Relaxed structures from a DFT study of an adatom of Sn on free-standing monolayer SnO

They can include metastable forms and reference structures, such as a clean host or a free molecule. Learned potentials proposed many of the starting structures, and made any amorphous part.

A slab (O50Sn51, charge +2), relaxed in r2SCAN+rVV10:
101
Lattice="18.7767 0 0 0 18.7767 0 0 0 18" pbc="T T F"
Sn 16.903 16.906 6.691
Sn 17.089 2.111 7.247
Sn 2.109 16.708 7.245
Sn 12.912 17.089 7.25
Sn 16.71 12.907 7.254
Sn 1.967 1.9 7.422
Sn 13.116 1.954 7.426
Sn 1.887 13.053 7.425
Sn 13.069 13.124 7.428
Sn 9.337 5.521 7.488
Sn 5.525 5.688 7.486
Sn 9.507 9.34 7.488
Sn 5.684 9.502 7.487
Sn 5.52 1.805 7.561
Sn 9.216 1.849 7.58
Sn 13.208 5.509 7.568
Sn 1.86 5.799 7.581
Sn 13.168 9.219 7.586
Sn 1.8 9.496 7.567
Sn 5.794 13.157 7.578
Sn 9.508 13.213 7.564
Sn 17.004 5.718 7.664
Sn 16.785 9.285 7.669
Sn 5.722 16.779 7.657
Sn 9.292 16.999 7.661
O 16.781 15.052 7.941
O 18.754 16.782 7.948
O 15.051 17.026 7.946
O 17.025 18.758 7.951
O 15.254 1.878 8.444
O 1.883 18.541 8.447
O 18.53 13.141 8.465
O 13.15 15.262 8.455
O 13.259 0.087 8.613
O 0.098 1.763 8.604
O 11.237 1.87 8.561
O 1.887 3.777 8.559
O 5.459 3.764 8.624
O 11.254 5.449 8.636
O 7.399 5.62 8.632
O 9.409 7.4 8.628
O 5.619 7.63 8.631
O 7.629 9.41 8.626
O 3.758 9.566 8.627
O 13.149 11.247 8.563
O 9.574 11.262 8.633
O 3.765 13.133 8.556
O 14.94 13.265 8.614
O 1.753 14.928 8.602
O 17.106 3.767 8.694
O 16.689 11.239 8.691
O 3.77 16.684 8.687
O 11.246 17.102 8.686
O 3.643 1.783 8.781
O 7.309 1.865 8.779
O 13.228 3.628 8.787
O 9.257 3.684 8.775
O 15.111 5.516 8.784
O 3.695 5.761 8.779
O 13.147 7.305 8.775
O 1.872 7.704 8.781
O 11.338 9.264 8.786
O 18.673 9.48 8.789
O 5.755 11.33 8.784
O 1.772 11.377 8.784
O 7.707 13.145 8.767
O 11.392 13.24 8.783
O 9.493 15.112 8.788
O 5.527 18.671 8.773
O 9.281 0.097 8.915
O 0.108 5.728 8.912
O 14.91 9.281 8.929
O 5.726 14.901 8.916
O 7.504 16.886 8.943
O 16.892 7.498 8.953
Sn 18.534 15.09 9.245
Sn 15.094 15.266 9.245
Sn 18.716 18.541 9.248
Sn 15.263 18.714 9.248
Sn 7.514 7.515 9.798
Sn 11.277 0.12 9.888
Sn 15.155 3.631 9.858
Sn 0.131 3.734 9.886
Sn 11.22 3.675 9.871
Sn 3.689 3.794 9.867
Sn 7.346 3.788 9.879
Sn 11.231 7.346 9.883
Sn 3.792 7.675 9.881
Sn 7.675 11.232 9.879
Sn 11.344 11.23 9.872
Sn 3.788 11.334 9.869
Sn 14.896 11.279 9.894
Sn 18.632 11.371 9.864
Sn 3.731 14.887 9.884
Sn 11.383 15.159 9.859
Sn 3.642 18.635 9.852
Sn 7.383 0.041 10.042
Sn 0.048 7.621 10.049
Sn 7.627 14.962 10.043
Sn 14.965 7.378 10.05
Sn 16.902 16.893 11.309

A slab (O50Sn51, charge +2), relaxed in r2SCAN+rVV10:
101
Lattice="18.7767 0 0 0 18.7767 0 0 0 18" pbc="T T F"
Sn 13.039 5.757 6.944
Sn 13.105 1.795 7.044
Sn 17.012 2.076 7.014
Sn 16.935 5.744 7.051
Sn 5.475 13.096 7.058
Sn 1.69 16.875 7.143
Sn 5.647 17.002 7.076
Sn 1.927 1.956 7.198
Sn 9.221 5.407 7.166
Sn 9.324 9.325 7.182
Sn 5.634 1.783 7.319
Sn 2.026 5.751 7.303
Sn 5.691 9.396 7.267
Sn 12.962 9.429 7.347
Sn 16.906 9.577 7.346
Sn 1.729 13.096 7.327
Sn 9.369 13.23 7.259
Sn 16.928 17.018 7.326
Sn 9.465 1.704 7.352
Sn 5.687 5.576 7.383
Sn 1.86 9.391 7.375
Sn 9.7 16.838 7.552
O 13.108 3.801 7.896
Sn 12.965 13.043 7.886
O 17.062 0.22 8.114
O 14.967 1.912 8.118
O 14.923 5.736 8.109
O 9.198 7.386 8.112
O 7.424 13.187 8.104
Sn 16.629 13.403 8.143
O 5.563 15.09 8.128
O 3.669 16.984 8.074
O 11.177 5.599 8.153
O 0.052 2.102 8.313
O 16.833 3.869 8.291
O 0.017 5.687 8.261
O 16.865 7.561 8.283
O 1.886 15.057 8.311
O 1.682 18.743 8.306
O 2.009 3.865 8.406
O 12.995 7.551 8.416
O 3.823 9.372 8.419
O 14.934 9.419 8.387
O 5.624 11.302 8.371
O 3.716 13.146 8.395
Sn 13.425 16.409 8.419
O 7.665 16.833 8.369
O 7.547 1.715 8.459
O 3.696 1.755 8.474
O 11.496 1.778 8.467
O 5.615 3.613 8.509
O 9.455 3.568 8.503
O 5.825 7.576 8.478
O 7.68 9.591 8.488
O 5.65 18.655 8.518
O 7.518 5.449 8.612
O 3.899 5.721 8.601
O 1.888 7.553 8.622
O 10.958 9.268 8.562
O 18.705 9.447 8.583
O 1.878 11.224 8.572
O 9.617 11.671 8.606
O 18.585 16.746 8.598
O 0.039 13.18 8.733
O 9.446 14.826 8.685
O 9.58 18.722 8.657
O 12.832 11.087 8.77
O 13.294 18.489 8.786
O 16.788 11.351 8.863
O 15.557 17.054 8.929
O 14.62 12.986 9.218
O 11.295 16.708 9.175
Sn 14.909 3.86 9.269
Sn 11.415 3.757 9.426
Sn 3.749 15.114 9.401
Sn 18.737 0.148 9.517
Sn -0.001 3.888 9.504
Sn 11.102 7.304 9.496
Sn 14.97 7.434 9.458
Sn 7.493 11.438 9.549
Sn 7.296 14.99 9.458
Sn 3.648 18.642 9.518
Sn 15.19 0.373 9.597
Sn 7.616 7.478 9.612
Sn 18.693 7.487 9.609
Sn 3.804 11.298 9.621
Sn 7.542 3.571 9.707
Sn 3.765 3.711 9.679
Sn 3.852 7.588 9.715
O 11.99 13.652 9.687
Sn 7.528 18.648 9.67
O 16.879 14.61 9.836
Sn 11.427 0.079 9.906
Sn 11.045 10.914 9.946
Sn 14.967 10.906 9.948
Sn 0.058 11.254 9.858
Sn 0.256 15.026 9.943
Sn 10.636 15.122 10.405
O 13.904 15.661 10.401
Sn 15.927 16.165 10.848
Sn 13.636 13.726 11.056

A slab (O50Sn51, charge +2, net moment 2 μB), relaxed in r2SCAN+rVV10:
101
Lattice="18.7767 0 0 0 18.7767 0 0 0 18" pbc="T T F"
Sn 16.917 16.942 6.897
Sn 17.095 2.071 7.247
Sn 16.711 12.948 7.207
Sn 2.078 16.715 7.231
Sn 12.951 17.101 7.231
Sn 1.897 13.037 7.345
Sn 13.057 13.126 7.342
Sn 1.996 1.915 7.354
Sn 13.103 1.971 7.354
Sn 9.323 5.536 7.392
Sn 5.543 5.715 7.392
Sn 9.507 9.338 7.391
Sn 5.702 9.503 7.391
Sn 5.519 1.826 7.464
Sn 9.205 1.865 7.475
Sn 13.186 5.498 7.461
Sn 17.005 5.687 7.534
Sn 1.883 5.804 7.47
Sn 13.152 9.216 7.466
Sn 16.777 9.293 7.521
Sn 1.814 9.498 7.453
Sn 5.795 13.138 7.475
Sn 9.515 13.202 7.461
Sn 5.699 16.769 7.539
Sn 9.304 16.998 7.536
O 16.787 15.057 8.038
O 17.037 0.005 8.123
O -0.001 16.795 8.088
O 15.049 17.046 8.074
O 15.219 1.904 8.381
O 18.549 13.117 8.384
O 13.138 15.249 8.394
O 1.926 18.579 8.376
O 11.207 1.891 8.475
O 1.923 3.808 8.479
O 5.474 3.789 8.519
O 11.235 5.456 8.535
O 9.409 7.409 8.539
O 5.634 7.649 8.549
O 7.642 9.417 8.537
O 3.767 9.564 8.514
O 13.138 11.237 8.456
O 9.581 11.258 8.535
O 3.779 13.107 8.469
O 14.918 13.247 8.538
O 1.777 14.889 8.544
O 13.221 0.121 8.555
O 0.15 1.802 8.554
O 17.112 3.758 8.624
O 15.11 5.507 8.648
O 7.402 5.642 8.554
O 18.66 9.475 8.643
O 16.678 11.242 8.569
O 3.762 16.671 8.613
O 11.247 17.105 8.595
O 5.525 18.663 8.644
O 3.676 1.811 8.719
O 7.299 1.866 8.686
O 13.202 3.646 8.717
O 9.235 3.697 8.672
O 3.715 5.79 8.677
O 13.145 7.298 8.658
O 1.87 7.712 8.671
O 11.339 9.258 8.685
O 5.768 11.321 8.696
O 1.779 11.354 8.698
O 7.713 13.142 8.659
O 11.384 13.234 8.701
O 9.493 15.114 8.666
O 9.269 0.09 8.786
O 0.107 5.731 8.775
O 16.886 7.49 8.784
O 14.911 9.274 8.788
O 5.726 14.894 8.796
O 7.499 16.878 8.795
Sn 15.193 0.015 9.338
Sn 18.592 15.019 9.296
Sn 15.038 15.212 9.288
Sn 0.034 18.613 9.345
Sn 7.522 7.53 9.719
Sn 11.244 0.133 9.798
Sn 11.194 3.69 9.784
Sn 15.138 3.661 9.778
Sn 0.155 3.766 9.802
Sn 3.715 3.826 9.782
Sn 7.343 3.799 9.787
Sn 11.233 7.346 9.784
Sn 3.795 7.689 9.783
Sn 7.686 11.234 9.787
Sn 11.345 11.22 9.778
Sn 3.798 11.316 9.778
Sn 14.89 11.253 9.784
Sn 18.63 11.336 9.76
Sn 3.754 14.865 9.802
Sn 11.356 15.155 9.775
Sn 3.678 18.649 9.774
Sn 7.38 0.026 9.915
Sn 14.974 7.375 9.907
Sn 0.032 7.621 9.906
Sn 7.626 14.967 9.917
Sn 16.89 16.824 11.103

A slab (O50Sn51), relaxed in r2SCAN+rVV10:
101
Lattice="18.7767 0 0 0 18.7767 0 0 0 18" pbc="T T F"
Sn 16.978 2.02 6.765
Sn 16.691 16.56 6.771
Sn 13.052 16.805 6.805
Sn 13.235 2.087 6.936
Sn 12.944 12.889 6.875
Sn 1.933 16.844 6.935
Sn 1.768 1.682 7.026
Sn 9.412 2.007 7.028
Sn 5.417 5.454 7.024
Sn 9.292 5.536 7.016
Sn 1.867 5.651 7.039
Sn 13.272 5.747 7.025
Sn 17.089 5.862 7.028
Sn 9.226 9.189 6.982
Sn 5.614 9.379 6.983
Sn 1.997 9.554 7.022
Sn 9.422 13.136 7.019
Sn 16.741 13.087 7.028
Sn 1.972 13.241 6.983
Sn 5.812 13.303 7.01
Sn 9.524 17.042 7.042
Sn 5.565 1.771 7.101
Sn 13.095 9.293 7.055
Sn 17.001 9.526 7.08
Sn 5.8 17.021 7.094
O 12.737 14.897 7.576
O 16.766 18.609 7.576
O 18.607 16.682 7.824
O 14.803 12.799 7.87
O 17.082 3.89 7.988
O 9.253 11.111 8.021
O 13.284 0.307 8.14
O 15.275 1.997 8.061
O 11.365 2.091 8.076
O 1.746 3.584 8.07
O 7.287 5.45 8.106
O 11.313 5.627 8.055
O 5.467 7.388 8.056
O 1.982 7.63 8.093
O 11.074 9.147 8.099
O 5.756 11.368 8.055
O 0.074 13.229 8.103
O 3.928 13.31 8.128
O 9.547 15.136 8.141
O 14.811 16.839 8.091
O 3.826 16.97 8.108
O 9.52 0.191 8.214
O 3.573 1.638 8.203
O 18.603 1.689 8.177
O 7.51 1.933 8.167
O 13.354 3.878 8.197
O 15.225 5.792 8.172
O 15.078 9.423 8.158
O 0.172 9.571 8.219
O 2.043 11.446 8.209
O 1.963 15.104 8.194
O 11.429 17.118 8.183
O 5.409 3.572 8.289
O 9.371 3.815 8.348
O 3.59 5.512 8.339
O 0.143 5.738 8.343
O 9.201 7.286 8.255
O 13.191 7.512 8.335
O 17.092 7.685 8.287
O 7.376 9.237 8.252
O 3.857 9.507 8.261
O 12.931 11 8.318
O 16.971 11.348 8.308
O 11.146 12.952 8.315
O 7.649 13.244 8.28
O 16.732 14.886 8.324
O 5.817 15.183 8.258
O 7.703 17.052 8.263
O 1.651 18.536 8.314
O 5.695 0.026 8.424
Sn 15.142 0.047 8.958
Sn 18.443 18.505 8.977
Sn 11.429 14.976 9.226
Sn 11.429 0.178 9.316
Sn 18.766 3.736 9.329
Sn 11.354 3.852 9.344
Sn 15.239 3.868 9.282
Sn 7.319 7.344 9.338
Sn 7.519 11.234 9.321
Sn 14.898 11.295 9.335
Sn 3.915 11.421 9.335
Sn 18.766 15.019 9.276
Sn 3.869 15.109 9.345
Sn 7.656 0.112 9.445
Sn 3.56 3.596 9.4
Sn 7.407 3.72 9.404
Sn 11.18 7.405 9.355
Sn 3.744 7.537 9.36
Sn 15.132 7.622 9.41
Sn 0.176 7.684 9.412
Sn 11.074 11.058 9.366
Sn 0.106 11.432 9.379
Sn 7.716 15.127 9.406
Sn 3.704 18.667 9.446
Sn 15.227 15.453 9.716
Sn 16.681 17.863 11.235

A slab (O50Sn51), relaxed in r2SCAN+rVV10:
101
Lattice="18.7767 0 0 0 18.7767 0 0 0 18" pbc="T T F"
Sn 16.958 2.091 6.679
Sn 16.846 16.709 6.68
Sn 1.886 1.818 6.898
Sn 13.173 1.941 6.909
Sn 13.115 5.64 6.942
Sn 1.96 5.705 6.942
Sn 16.981 5.782 6.943
Sn 9.318 9.349 6.934
Sn 5.711 9.45 6.934
Sn 16.81 12.975 6.944
Sn 1.87 13.113 6.942
Sn 13.092 13.071 6.944
Sn 1.826 16.832 6.909
Sn 13.159 16.968 6.901
Sn 5.586 5.524 6.978
Sn 9.299 5.481 6.978
Sn 13.048 9.291 6.969
Sn 16.892 9.367 7.007
Sn 1.967 9.466 6.968
Sn 5.703 13.292 6.978
Sn 9.458 13.263 6.98
Sn 5.563 1.737 7.071
Sn 9.367 1.816 7.075
Sn 5.632 16.923 7.073
Sn 9.462 17.011 7.072
O 16.904 0.017 7.524
O 15.16 2.004 7.913
O 18.627 16.794 7.934
O 18.744 1.908 7.955
O 1.91 3.729 7.976
O 16.997 3.903 8.034
O 15.042 5.707 8.034
O 5.667 7.489 8.018
O 9.376 11.313 8.027
O 16.802 14.879 8.006
O 13.151 15.055 7.974
O 15.077 16.896 7.969
O 11.334 1.866 8.132
O 13.179 3.774 8.109
O 11.196 5.553 8.1
O 0.134 5.743 8.117
O 9.262 7.39 8.056
O 2.014 7.623 8.13
O 11.119 9.295 8.142
O 14.947 9.305 8.107
O 0.061 9.43 8.102
O 3.904 9.489 8.133
O 13.025 11.144 8.119
O 5.751 11.403 8.074
O 14.905 13.024 8.141
O 18.728 13.045 8.057
O 3.786 13.208 8.087
O 7.609 13.308 8.149
O 1.8 14.987 8.096
O 3.656 16.884 8.132
O 13.341 0.11 8.171
O 3.634 1.721 8.203
O 7.448 1.79 8.216
O 5.513 3.617 8.186
O 7.414 5.478 8.176
O 3.764 5.628 8.219
O 13.039 7.454 8.198
O 16.954 7.553 8.25
O 7.517 9.405 8.205
O 16.831 11.181 8.237
O 1.954 11.297 8.2
O 11.295 13.157 8.215
O 9.528 15.15 8.212
O 7.561 16.944 8.197
O 11.408 17.046 8.195
O 1.684 18.678 8.161
O 9.349 3.65 8.268
O 5.643 15.1 8.287
O 9.438 0.035 8.362
O 5.571 18.698 8.355
Sn 15.284 0.062 8.97
Sn 18.522 18.745 8.97
Sn 0.037 3.757 9.227
Sn 15.128 3.788 9.229
Sn 15.004 15.026 9.227
Sn 18.653 14.984 9.227
Sn 3.658 3.697 9.32
Sn 11.304 3.736 9.325
Sn 11.138 7.425 9.296
Sn 7.462 7.452 9.283
Sn 14.985 7.478 9.322
Sn 0.113 7.571 9.324
Sn 3.853 7.569 9.297
Sn 11.189 11.216 9.297
Sn 14.91 11.177 9.326
Sn 0.015 11.261 9.324
Sn 3.863 11.348 9.296
Sn 7.567 11.348 9.283
Sn 3.68 15.019 9.324
Sn 11.395 15.079 9.324
Sn 11.413 0.076 9.395
Sn 7.425 3.664 9.387
Sn 7.59 15.094 9.387
Sn 3.602 18.684 9.392
Sn 7.504 18.753 9.462
Sn 16.904 0.055 11.321

A slab (O50Sn51), relaxed in r2SCAN+rVV10:
101
Lattice="18.7767 0 0 0 18.7767 0 0 0 18" pbc="T T F"
Sn 5.732 13.06 7.231
Sn 5.522 16.985 7.232
Sn 17.071 1.836 7.349
Sn 13.132 5.528 7.258
Sn 16.903 5.744 7.254
Sn 9.403 13.208 7.33
Sn 1.86 16.836 7.339
Sn 9.394 17.077 7.342
Sn 13.246 1.713 7.382
Sn 9.361 1.849 7.405
Sn 1.839 1.981 7.378
Sn 5.482 1.988 7.381
Sn 9.402 5.459 7.391
Sn 5.639 5.63 7.441
Sn 1.869 5.805 7.386
Sn 5.788 9.274 7.38
Sn 9.428 9.289 7.38
Sn 1.905 9.411 7.409
Sn 12.97 9.433 7.355
Sn 16.797 9.552 7.39
Sn 1.869 12.96 7.355
Sn 13.073 13.259 7.663
Sn 16.979 16.777 7.667
Sn 16.711 13.206 7.813
Sn 13.342 16.83 7.801
O 5.627 15.023 8.289
O 1.866 0.005 8.405
O 5.443 0.075 8.45
O 16.97 3.825 8.369
O 15.016 5.635 8.418
O 13.064 7.446 8.375
O 5.821 11.189 8.443
O 9.396 11.27 8.403
O 3.884 12.996 8.395
O 1.979 14.836 8.422
O 9.285 15.204 8.415
O 7.379 17.043 8.383
O 11.331 1.781 8.479
O 15.213 1.844 8.472
O 7.381 1.896 8.488
O 13.256 3.623 8.453
O 1.811 3.944 8.515
O 11.331 5.443 8.5
O 18.71 5.821 8.486
O 9.458 7.325 8.512
O 16.784 7.64 8.459
O 3.89 9.361 8.487
O 14.829 9.421 8.477
O 18.714 9.476 8.487
O 7.556 13.195 8.503
O 3.701 16.853 8.515
O 3.611 1.989 8.628
O 7.545 5.507 8.58
O 3.731 5.754 8.573
O 7.658 9.28 8.632
O 12.942 11.294 8.61
O 0.013 13.013 8.62
O 11.258 17.022 8.599
O 17.103 18.75 8.604
O 9.314 0.067 8.674
O 0.068 1.956 8.658
O 9.412 3.618 8.667
O 5.531 3.801 8.653
O 5.745 7.46 8.653
O 1.859 7.638 8.667
O 11.193 9.318 8.666
O 1.954 11.188 8.683
O 11.106 13.278 8.699
O 0.164 16.767 8.713
O 13.293 0.007 8.816
O 16.755 11.252 8.829
O 14.829 13.085 9.035
O 15.221 16.953 9.032
O 17.039 14.958 9.074
O 13.012 15.082 9.064
Sn 15.119 3.772 9.593
Sn 14.92 7.495 9.598
Sn 3.847 14.917 9.57
Sn 7.416 15.126 9.562
Sn 3.66 0.002 9.675
Sn 7.347 0.033 9.67
Sn 11.377 3.63 9.698
Sn 18.739 3.904 9.681
Sn 11.299 7.368 9.688
Sn 18.667 7.625 9.698
Sn 3.923 11.224 9.673
Sn 7.603 11.27 9.67
Sn 11.258 0.048 9.81
Sn 7.472 3.685 9.774
Sn 3.645 3.864 9.771
Sn 7.626 7.402 9.773
Sn 3.8 7.573 9.772
Sn 0.012 11.206 9.824
Sn 11.129 11.283 9.79
Sn 10.963 15.158 9.844
Sn 0.134 18.769 9.79
Sn 15.219 0.195 9.885
Sn 14.825 11.069 9.892
Sn 0.309 14.884 9.858
Sn 13.921 14.073 10.764
Sn 16.127 15.975 10.769

A slab (O50Sn51, net moment 2 μB), relaxed in r2SCAN+rVV10:
101
Lattice="18.7767 0 0 0 18.7767 0 0 0 18" pbc="T T F"
Sn 1.773 1.772 6.63
Sn 16.841 1.879 6.599
Sn 1.979 13.23 6.649
Sn 16.724 16.723 6.586
Sn 1.885 16.834 6.6
Sn 5.607 1.831 6.686
Sn 9.483 1.977 6.686
Sn 13.233 1.977 6.652
Sn 5.497 5.503 6.676
Sn 1.827 5.612 6.687
Sn 9.35 5.588 6.669
Sn 13.25 5.734 6.674
Sn 17.013 5.752 6.689
Sn 9.268 9.263 6.675
Sn 5.59 9.35 6.672
Sn 13.112 9.35 6.69
Sn 1.974 9.49 6.685
Sn 16.993 9.491 6.698
Sn 13.018 13.024 6.699
Sn 9.353 13.112 6.694
Sn 16.845 13.087 6.667
Sn 5.742 13.245 6.677
Sn 13.083 16.852 6.672
Sn 5.752 17.01 6.691
Sn 9.487 16.998 6.703
O 18.661 16.768 7.644
O 16.775 18.656 7.645
O 13.174 0.045 7.716
O 16.961 3.798 7.736
O 11.31 5.672 7.746
O 0.039 13.175 7.704
O 3.802 16.955 7.743
O 18.651 1.741 7.843
O 3.63 1.752 7.775
O 7.554 1.924 7.776
O 11.407 2.029 7.843
O 1.748 3.633 7.772
O 13.29 3.895 7.844
O 7.39 5.513 7.783
O 5.51 7.392 7.788
O 1.918 7.561 7.776
O 11.155 9.266 7.799
O 15.059 9.428 7.785
O 9.273 11.149 7.797
O 5.68 11.305 7.753
O 2.026 11.411 7.848
O 14.903 13.03 7.815
O 3.902 13.284 7.842
O 13.024 14.912 7.815
O 9.428 15.064 7.787
O 1.746 18.646 7.838
O 9.534 0.147 7.87
O 15.081 1.925 7.88
O 5.51 3.633 7.911
O 9.427 3.803 7.943
O 3.626 5.516 7.911
O 15.174 5.769 7.854
O 9.275 7.387 7.899
O 13.188 7.545 7.943
O 17.043 7.658 7.878
O 7.394 9.269 7.897
O 3.801 9.431 7.941
O 0.14 9.541 7.865
O 13.028 11.149 7.922
O 11.148 13.032 7.931
O 16.781 14.906 7.877
O 1.93 15.072 7.882
O 5.775 15.168 7.855
O 14.904 16.786 7.878
O 7.654 17.046 7.884
O 5.677 0.051 7.967
O 0.048 5.681 7.97
O 16.93 11.311 7.951
O 7.553 13.184 7.952
O 11.307 16.939 7.958
Sn 18.618 18.612 8.794
Sn 7.615 0.11 9.05
Sn 11.391 0.107 9.021
Sn 3.619 3.624 9.017
Sn 7.472 3.724 9.027
Sn 18.733 3.703 9.013
Sn 15.132 3.835 9.004
Sn 11.369 3.861 9.018
Sn 7.384 7.382 9.014
Sn 3.719 7.478 9.028
Sn 11.226 7.461 9.019
Sn 0.105 7.624 9.048
Sn 15.114 7.605 9.039
Sn 11.138 11.135 9.035
Sn 7.469 11.221 9.022
Sn 14.98 11.232 9.042
Sn 0.099 11.396 9.018
Sn 3.861 11.37 9.02
Sn 14.913 14.916 9.031
Sn 11.229 14.985 9.047
Sn 18.732 15.008 8.984
Sn 3.84 15.123 9.007
Sn 7.606 15.113 9.044
Sn 3.704 18.732 9.013
Sn 15.014 18.731 8.987
Sn 17.855 17.878 11.414

A slab (O50Sn51, charge +1, net moment 1 μB), relaxed in r2SCAN+rVV10:
101
Lattice="18.7767 0 0 0 18.7767 0 0 0 18" pbc="T T F"
Sn 16.95 2.107 6.676
Sn 16.808 16.642 6.668
Sn 1.834 1.816 6.88
Sn 13.212 2.006 6.872
Sn 1.94 5.709 6.945
Sn 13.149 5.696 6.941
Sn 9.285 9.316 6.929
Sn 5.694 9.427 6.928
Sn 16.81 12.929 6.938
Sn 13.05 13.016 6.939
Sn 1.916 13.137 6.931
Sn 1.827 16.802 6.88
Sn 13.154 16.911 6.865
Sn 5.556 1.744 7.022
Sn 9.402 1.86 7.015
Sn 5.554 5.49 6.961
Sn 9.295 5.478 6.955
Sn 17.009 5.855 6.953
Sn 13.027 9.292 6.974
Sn 16.927 9.405 7.019
Sn 2.013 9.491 6.968
Sn 9.433 13.243 6.957
Sn 5.737 13.318 6.953
Sn 5.668 16.963 7.02
Sn 9.488 17.037 7.014
O 16.868 18.755 7.497
O 18.567 16.769 7.949
O 18.674 1.861 8.014
O 15.205 1.995 7.984
O 1.83 3.703 7.982
O 17.007 3.931 7.984
O 5.629 7.442 8.002
O 9.339 11.285 8.006
O 5.755 11.413 8.03
O 18.748 13.057 8.037
O 16.773 14.829 7.998
O 13.147 15.01 7.967
O 15.067 16.866 8.011
O 13.351 0.114 8.055
O 3.584 1.704 8.141
O 7.471 1.8 8.126
O 11.4 1.925 8.074
O 13.263 3.824 8.103
O 7.39 5.438 8.14
O 11.225 5.558 8.059
O 15.093 5.766 8.068
O 9.24 7.352 8.066
O 2.026 7.624 8.108
O 11.085 9.269 8.143
O 14.955 9.334 8.087
O 0.121 9.478 8.109
O 12.986 11.124 8.147
O 14.882 12.982 8.132
O 3.832 13.272 8.075
O 1.794 15.006 8.123
O 9.527 15.174 8.149
O 3.665 16.902 8.055
O 7.602 17.012 8.141
O 1.647 18.643 8.116
O 5.485 3.576 8.188
O 3.723 5.576 8.219
O 0.133 5.764 8.175
O 13.054 7.475 8.231
O 7.48 9.367 8.209
O 3.918 9.489 8.177
O 2.01 11.348 8.19
O 11.253 13.141 8.212
O 7.613 13.32 8.164
O 5.69 15.166 8.249
O 11.433 17.042 8.162
O 9.502 0.085 8.303
O 9.373 3.657 8.262
O 16.996 7.622 8.281
O 16.857 11.19 8.289
O 5.573 18.727 8.335
Sn 15.236 0.04 8.886
Sn 18.512 18.698 8.89
Sn 0.022 3.799 9.223
Sn 15.152 3.862 9.217
Sn 14.969 14.936 9.211
Sn 18.654 14.931 9.207
Sn 11.435 0.103 9.331
Sn 3.632 3.661 9.311
Sn 11.326 3.762 9.303
Sn 7.43 7.41 9.277
Sn 11.123 7.411 9.3
Sn 3.849 7.544 9.302
Sn 15.005 7.54 9.346
Sn 0.152 7.626 9.348
Sn 11.138 11.193 9.303
Sn 14.898 11.158 9.343
Sn 0.066 11.284 9.335
Sn 7.547 11.334 9.275
Sn 3.905 11.382 9.294
Sn 3.735 15.065 9.304
Sn 11.362 15.072 9.3
Sn 3.616 18.682 9.346
Sn 7.541 0.019 9.41
Sn 7.426 3.643 9.358
Sn 7.616 15.144 9.355
Sn 16.869 18.718 11.332

A slab (O50Sn51, charge +1, net moment 1 μB), relaxed in HSE06:
101
Lattice="18.8887 0 0 0 18.8887 0 0 0 18" pbc="T T F"
Sn 17.075 2.119 6.675
Sn 16.894 16.746 6.673
Sn 1.845 1.818 6.879
Sn 13.297 2.024 6.886
Sn 13.219 5.707 6.937
Sn 1.968 5.765 6.939
Sn 17.126 5.893 6.936
Sn 9.339 9.363 6.94
Sn 5.743 9.503 6.94
Sn 16.881 13 6.932
Sn 13.117 13.094 6.94
Sn 1.917 13.214 6.935
Sn 1.823 16.876 6.887
Sn 13.238 17.04 6.879
Sn 5.566 1.741 7.019
Sn 9.437 1.873 7.019
Sn 5.573 5.535 6.965
Sn 9.326 5.495 6.961
Sn 13.087 9.319 6.967
Sn 17.014 9.456 7.003
Sn 2.03 9.574 6.965
Sn 9.51 13.327 6.967
Sn 5.789 13.4 6.964
Sn 5.701 17.043 7.022
Sn 9.554 17.151 7.02
O 16.979 18.871 7.49
O 1.851 3.729 7.947
O 13.224 15.121 7.946
O 18.652 16.853 7.948
O 18.804 1.861 8.01
O 15.331 2.02 7.972
O 17.144 3.97 7.963
O 11.274 5.563 8.04
O 15.197 5.795 8.031
O 5.661 7.503 7.996
O 9.411 11.352 7.998
O 5.816 11.505 8.044
O 18.827 13.122 8.014
O 16.839 14.905 7.979
O 3.678 16.971 8.042
O 15.156 16.992 8.013
O 13.452 0.156 8.083
O 3.585 1.688 8.142
O 7.484 1.802 8.115
O 11.458 1.948 8.055
O 13.353 3.843 8.112
O 7.402 5.458 8.14
O 9.277 7.371 8.062
O 2.054 7.705 8.09
O 11.138 9.294 8.145
O 15.024 9.363 8.063
O 0.116 9.55 8.077
O 13.044 11.165 8.115
O 14.936 13.05 8.135
O 3.86 13.355 8.054
O 1.782 15.075 8.126
O 9.614 15.285 8.144
O 7.654 17.111 8.13
O 1.64 18.717 8.106
O 5.484 3.586 8.162
O 3.741 5.627 8.224
O 0.162 5.82 8.156
O 13.118 7.487 8.216
O 7.536 9.428 8.219
O 3.956 9.58 8.166
O 2.016 11.43 8.198
O 11.334 13.223 8.225
O 7.693 13.416 8.162
O 11.515 17.182 8.164
O 9.547 0.099 8.301
O 9.398 3.667 8.267
O 17.105 7.668 8.256
O 16.923 11.244 8.265
O 5.736 15.25 8.259
O 5.592 18.815 8.316
Sn 15.346 0.061 8.873
Sn 18.623 18.799 8.87
Sn 0.043 3.839 9.192
Sn 15.265 3.894 9.189
Sn 15.042 15.024 9.191
Sn 18.739 15.003 9.186
Sn 11.491 0.127 9.322
Sn 3.643 3.685 9.286
Sn 7.439 3.653 9.34
Sn 11.375 3.777 9.286
Sn 11.183 7.429 9.281
Sn 7.467 7.452 9.266
Sn 3.872 7.615 9.284
Sn 15.094 7.569 9.308
Sn 0.156 7.689 9.314
Sn 11.211 11.246 9.286
Sn 14.966 11.203 9.313
Sn 0.043 11.35 9.305
Sn 7.615 11.411 9.267
Sn 3.932 11.466 9.281
Sn 3.758 15.142 9.288
Sn 7.679 15.241 9.343
Sn 11.443 15.175 9.287
Sn 3.632 18.768 9.324
Sn 7.57 0.014 9.387
Sn 16.985 18.854 11.327
